Relaxed surfaces of Na2SnGeBr3I3 (R3)

Miller indices refer to the conventional cell with roughly a = 7.7 Å, c = 20.8 Å. A slab's termination, or an adsorbate's site, needn't be the most stable one. Unless it was free, the lattice is the bulk crystal's, which may come from another functional.

A (2-1-13) slab (12 Br, 4 Ge, 12 I, 8 Na and 4 Sn atoms), relaxed in r2SCAN+rVV10 with the first 18 atoms held:
40
Lattice="8.2565 0 0 3.372 12.4771 0 0 0 27.6393" pbc="T T F"
I 4.185 1.159 11.88
I 5.32 5.239 11.941
I 6.394 9.388 11.854
Sn 8.317 6.678 11.952
Na 9.186 10.906 12.092
Br 2.338 8.351 12.265
Br 3.484 12.291 12.411
Br 1.343 4.199 12.495
Ge 4.125 3.348 13.635
Na 4.577 7.689 14.004
I 6.394 2.694 15.151
I 7.557 6.942 15.177
I 8.692 11.022 15.238
Sn 3.432 12.461 15.249
Na 9.186 4.212 15.389
Br 2.338 1.657 15.562
Br 3.484 5.596 15.708
Br 4.715 9.982 15.793
I 4.412 8.107 8.205
Na 9.655 8.476 8.214
I 3.045 3.626 8.499
I 5.22 12.072 8.633
Na 5.645 5.283 8.85
Sn 4.76 1.253 8.854
Br 7.025 2.738 9.044
Br 8.321 6.302 9.134
Br 9.698 10.996 9.29
Ge 4.13 10.104 10.19
Na 1.064 2.002 10.6
Ge 7.416 9.274 17.003
Na 4.545 0.872 17.251
Sn 3.34 5.969 18.421
I 8.444 4.341 18.54
I 9.871 8.456 18.476
I 7.506 0.296 18.587
Na 4.326 10.07 18.683
Br 5.545 7.44 18.797
Br 6.902 11.225 18.855
Br 4.827 3.067 19.162
Ge 7.108 2.588 20.049
